Relaxed surfaces of Ti3O (P-31c)

Miller indices refer to the conventional cell with roughly a = 5.2 Å, c = 9.6 Å. A slab's termination, or an adsorbate's site, needn't be the most stable one. Unless it was free, the lattice is the bulk crystal's, which may come from another functional.

A (11-22) slab with Cl added as an adsorbate (1 Cl, 16 O and 48 Ti atoms), relaxed in r2SCAN with the first 32 atoms held:
65
Lattice="8.8901 0 0 0 10.7689 0 0 0 21.8078" pbc="T T F"
O 4.429 0.851 6.107
O 7.429 0.861 6.112
O 0.016 6.235 6.107
O 5.906 6.245 6.112
Ti 1.473 4.733 6.201
Ti 4.419 4.752 6.2
Ti 7.409 4.818 6.209
Ti 0.026 10.136 6.2
Ti 2.972 10.117 6.201
Ti 5.926 10.202 6.209
Ti 3.046 2.333 6.487
Ti 8.807 2.351 6.493
Ti 1.399 7.718 6.487
Ti 4.528 7.736 6.493
Ti 5.922 2.318 6.582
Ti 7.413 7.703 6.582
Ti 4.416 0.591 8.339
Ti 7.436 0.57 8.322
Ti 0.029 5.975 8.339
Ti 5.899 5.955 8.322
Ti 1.484 0.614 8.389
Ti 2.961 5.998 8.389
O 0.012 2.092 8.538
O 2.947 2.096 8.542
O 1.498 7.481 8.542
O 4.433 7.477 8.538
Ti 1.484 3.593 8.682
Ti 4.394 3.598 8.705
Ti 7.454 3.599 8.701
Ti 0.051 8.983 8.705
Ti 2.961 8.977 8.682
Ti 5.881 8.984 8.701
Ti 3.001 1.781 10.603
Ti 5.922 1.783 10.635
Ti 8.839 1.777 10.606
Ti 1.442 7.166 10.597
Ti 4.499 7.161 10.597
Ti 7.409 7.177 10.618
O 4.459 3.283 10.759
O 7.386 3.28 10.756
O 5.945 8.669 10.765
O 8.873 8.672 10.768
Ti 5.93 4.764 10.934
Ti 2.997 4.81 10.989
Ti 8.85 4.793 10.97
Ti 1.449 10.188 10.979
Ti 4.466 10.17 10.963
Ti 7.401 10.155 10.951
Ti 1.478 3.059 12.703
Ti 2.965 8.437 12.708
Ti 4.308 3.024 12.789
Ti 7.492 3.078 12.778
Ti 0.093 8.387 12.804
Ti 5.828 8.402 12.812
Ti 2.956 0.569 13.092
Ti 1.469 5.945 13.094
Ti 4.454 6.009 13.115
Ti 7.399 6.002 13.092
Ti 0.05 0.591 13.17
Ti 5.839 0.602 13.165
O 2.968 4.522 13.202
O 8.886 4.529 13.194
O 1.469 9.891 13.184
O 4.443 9.898 13.187
Cl 7.387 1.545 14.795

A (11-22) slab with Cl added as an adsorbate (1 Cl, 16 O and 48 Ti atoms), relaxed in r2SCAN with the first 32 atoms held:
65
Lattice="8.8901 0 0 0 10.7689 0 0 0 21.8078" pbc="T T F"
O 4.429 0.851 6.107
O 7.429 0.861 6.112
O 0.016 6.235 6.107
O 5.906 6.245 6.112
Ti 1.473 4.733 6.201
Ti 4.419 4.752 6.2
Ti 7.409 4.818 6.209
Ti 0.026 10.136 6.2
Ti 2.972 10.117 6.201
Ti 5.926 10.202 6.209
Ti 3.046 2.333 6.487
Ti 8.807 2.351 6.493
Ti 1.399 7.718 6.487
Ti 4.528 7.736 6.493
Ti 5.922 2.318 6.582
Ti 7.413 7.703 6.582
Ti 4.416 0.591 8.339
Ti 7.436 0.57 8.322
Ti 0.029 5.975 8.339
Ti 5.899 5.955 8.322
Ti 1.484 0.614 8.389
Ti 2.961 5.998 8.389
O 0.012 2.092 8.538
O 2.947 2.096 8.542
O 1.498 7.481 8.542
O 4.433 7.477 8.538
Ti 1.484 3.593 8.682
Ti 4.394 3.598 8.705
Ti 7.454 3.599 8.701
Ti 0.051 8.983 8.705
Ti 2.961 8.977 8.682
Ti 5.881 8.984 8.701
Ti 3.011 1.793 10.607
Ti 5.929 1.79 10.639
Ti 8.837 1.782 10.605
Ti 1.43 7.172 10.609
Ti 4.504 7.176 10.604
Ti 7.411 7.183 10.63
O 4.46 3.294 10.77
O 7.392 3.282 10.76
O 5.945 8.677 10.777
O 8.88 8.68 10.786
Ti 5.936 4.767 10.914
Ti 7.407 10.155 10.884
Ti 3.002 4.821 10.988
Ti 8.869 4.78 10.958
Ti 1.448 10.209 10.977
Ti 4.486 10.193 10.966
Ti 1.488 3.07 12.724
Ti 2.972 8.457 12.702
Ti 4.377 3.038 12.818
Ti 7.483 3.057 12.813
Ti 0.05 8.445 12.843
Ti 5.883 8.456 12.842
Ti 2.967 0.581 13.099
Ti 5.947 0.62 13.134
Ti 8.843 0.613 13.127
Ti 1.476 5.955 13.089
Ti 4.488 6.024 13.104
Ti 7.421 6.019 13.078
O 2.995 4.535 13.188
O 8.88 4.529 13.191
O 1.5 9.907 13.171
O 4.431 9.918 13.176
Cl 7.411 9.792 14.615

A (11-22) slab (20 O and 60 Ti atoms), relaxed in r2SCAN:
80
Lattice="8.8901 0 0 0 10.7689 0 0 0 24.0639" pbc="T T F"
O 4.43 0.848 7.354
O 7.43 0.855 7.364
Ti 1.473 4.734 7.445
O 0.015 6.232 7.354
O 5.906 6.24 7.364
Ti 2.972 10.118 7.445
Ti 4.421 4.751 7.453
Ti 7.409 4.813 7.461
Ti 0.024 10.136 7.453
Ti 5.927 10.198 7.461
Ti 3.047 2.331 7.74
Ti 8.809 2.348 7.745
Ti 1.398 7.715 7.74
Ti 4.526 7.732 7.745
Ti 5.925 2.313 7.825
Ti 7.41 7.697 7.825
Ti 1.481 0.613 9.634
Ti 4.419 0.593 9.587
Ti 7.429 0.579 9.583
Ti 0.027 5.977 9.587
Ti 2.964 5.997 9.634
Ti 5.907 5.963 9.583
O 0.015 2.094 9.796
O 2.948 2.1 9.798
O 1.497 7.484 9.798
O 4.43 7.479 9.796
Ti 1.484 3.599 9.919
Ti 2.961 8.983 9.919
Ti 4.402 3.598 9.952
Ti 7.45 3.593 9.953
Ti 0.043 8.982 9.952
Ti 5.886 8.978 9.953
Ti 2.996 1.774 11.86
Ti 5.932 1.816 11.894
Ti 8.853 1.783 11.862
Ti 1.449 7.158 11.86
Ti 4.482 7.167 11.862
Ti 7.403 7.2 11.894
O 4.444 3.304 12.032
O 7.404 3.304 12.032
O 0.001 8.688 12.032
O 5.931 8.688 12.032
Ti 2.996 4.834 12.204
Ti 5.932 4.792 12.169
Ti 8.853 4.825 12.202
Ti 1.449 10.218 12.204
Ti 4.482 10.209 12.202
Ti 7.403 10.176 12.169
Ti 1.484 3.009 14.145
Ti 4.402 3.01 14.111
Ti 7.45 3.015 14.111
Ti 0.043 8.394 14.111
Ti 2.961 8.393 14.145
Ti 5.886 8.399 14.111
O 0.015 4.513 14.268
O 2.948 4.508 14.265
O 1.497 9.892 14.265
O 4.43 9.898 14.268
Ti 2.964 0.611 14.43
Ti 1.481 5.995 14.43
Ti 0.027 0.63 14.477
Ti 5.907 0.645 14.481
Ti 4.419 6.015 14.477
Ti 7.429 6.029 14.481
Ti 5.925 4.295 16.238
Ti 7.41 9.679 16.238
Ti 3.047 4.277 16.324
Ti 8.809 4.26 16.318
Ti 4.526 9.644 16.318
Ti 1.398 9.662 16.324
Ti 7.409 1.794 16.603
Ti 1.473 1.874 16.619
Ti 4.421 1.856 16.61
Ti 0.024 7.241 16.61
Ti 5.927 7.179 16.603
Ti 2.972 7.258 16.619
O 0.015 0.375 16.71
O 5.906 0.368 16.7
O 4.43 5.76 16.71
O 7.43 5.752 16.7

A (0001) slab (8 O and 24 Ti atoms), relaxed in r2SCAN with the first 18 atoms held:
32
Lattice="5.1327 0 0 -2.5664 4.4451 0 0 0 33.634" pbc="T T F"
O 0 0 12.083
O 0 2.963 12.083
Ti 0.823 1.484 13.339
Ti -1.692 2.99 13.339
Ti 0.869 4.416 13.339
Ti 1.697 0.029 15.561
Ti 4.259 1.455 15.561
Ti 1.743 2.961 15.561
O 0 0 16.817
O 2.566 1.482 16.817
Ti 3.436 0.029 18.073
Ti 0.874 1.455 18.073
Ti 3.389 2.961 18.073
Ti -0.823 1.484 20.295
Ti 1.692 2.99 20.295
Ti -0.869 4.416 20.295
O 0 0 21.55
O 0 2.963 21.55
O 2.566 1.482 7.639
Ti 3.393 0.043 8.62
Ti 0.908 1.485 8.62
Ti 3.399 2.916 8.62
Ti -0.83 1.481 10.821
Ti 1.698 2.986 10.821
Ti -0.869 4.423 10.821
Ti 0.819 1.481 22.81
Ti -1.693 2.996 22.81
Ti 0.875 4.414 22.81
Ti 1.661 0.005 25.025
Ti 4.298 1.436 25.025
Ti 1.74 3.004 25.025
O 0 0 25.999

A (11-23) slab (24 O and 72 Ti atoms), relaxed in r2SCAN with the first 40 atoms held:
96
Lattice="8.8901 0 0 -4.4451 12.2024 0 0 0 26.6463" pbc="T T F"
Ti -1.455 6.6 11.218
Ti 1.484 6.568 11.178
Ti 4.416 6.597 11.214
O 0 5.075 11.332
O 2.963 5.075 11.332
Ti 7.435 3.549 11.446
Ti 4.416 3.552 11.45
Ti 1.484 3.581 11.486
Ti 0.029 1.306 12.21
Ti 2.961 1.277 12.174
Ti 5.9 1.309 12.213
O -2.963 11.985 12.328
O 0 11.985 12.328
Ti 1.455 10.46 12.442
Ti 4.474 10.463 12.445
Ti -1.484 10.492 12.481
Ti -2.961 8.187 13.169
Ti -0.029 8.217 13.205
Ti 2.99 8.219 13.209
O -1.482 6.694 13.323
O 4.445 6.694 13.323
Ti -0.029 5.171 13.441
Ti 2.99 5.168 13.437
Ti 5.929 5.2 13.477
Ti 1.455 2.928 14.204
Ti 4.474 2.925 14.201
Ti 7.406 2.896 14.165
O 0 1.402 14.319
O 5.927 1.402 14.319
Ti -2.99 12.079 14.433
Ti 0.029 12.082 14.436
Ti 2.961 12.111 14.472
Ti -1.455 9.839 15.2
Ti 1.484 9.807 15.16
Ti 4.416 9.836 15.196
O 0 8.313 15.314
O 2.963 8.313 15.314
Ti -1.455 6.788 15.428
Ti 4.416 6.79 15.432
Ti 1.484 6.82 15.468
O 3.006 1.414 7.393
Ti 4.476 0.239 7.59
Ti 7.393 0.184 7.56
Ti 1.482 0.31 7.587
O -2.99 8.687 8.205
O 0.019 8.685 8.209
Ti 1.457 10.168 8.295
Ti 4.478 10.195 8.295
Ti -1.479 10.198 8.368
Ti 1.485 7.242 8.555
Ti 4.42 7.248 8.557
Ti -1.478 7.315 8.557
O 4.459 3.454 9.245
O 7.423 3.46 9.259
Ti 3.039 4.936 9.281
Ti -0.069 4.959 9.284
Ti 3.01 1.943 9.36
Ti 5.925 4.962 9.401
Ti -0.022 1.95 9.471
Ti 5.948 2.024 9.451
Ti -3.002 11.899 10.232
Ti 0.051 11.904 10.229
Ti 2.96 11.89 10.182
Ti -2.982 8.846 10.433
Ti 0.016 8.859 10.446
O 1.495 10.374 10.356
O 4.435 10.375 10.358
Ti 2.962 8.882 10.5
Ti 0.022 4.529 16.204
Ti 2.962 4.498 16.169
Ti 5.905 4.54 16.216
O 1.497 3.003 16.283
O 4.433 2.999 16.286
Ti 0.046 1.488 16.413
Ti 5.894 1.485 16.418
Ti 2.958 1.486 16.451
Ti -2.97 8.428 17.242
Ti -2.954 11.369 17.195
Ti 3.025 11.474 17.192
Ti -0.014 11.411 17.285
Ti -0.073 8.416 17.365
Ti 3.03 8.461 17.367
O -1.487 9.913 17.393
O 4.438 9.948 17.395
Ti -1.49 6.079 18.09
Ti 1.47 6.149 18.096
Ti 4.411 6.139 18.09
Ti 1.38 3.198 18.336
Ti 4.521 3.162 18.33
Ti 7.42 3.2 18.287
O 5.896 4.703 18.445
O 0.002 4.713 18.461
Ti 2.962 0.924 19.064
Ti 5.933 0.853 19.072
Ti 0.032 0.98 19.059
O -0.025 11.944 19.258
